Relaxed crystal structures

YInO3 (R3c), relaxed in r2SCAN:
{"group": "R3c", "cell": {"a": 5.647, "c": 14.769}, "sites": [["Y", "6a", 0, 0, 0.362], ["In", "6a", 0, 0, 0.1455], ["O", "18b", 0.2835, -0.0202, 0.2494]]}

LaYO3 (R3c), relaxed in PBE:
{"group": "R3c", "cell": {"a": 6.024, "c": 15.274}, "sites": [["La", "6a", 0, 0, 0.365], ["Y", "6a", 0, 0, 0.1412], ["O", "18b", 0.2718, -0.0333, 0.243]]}
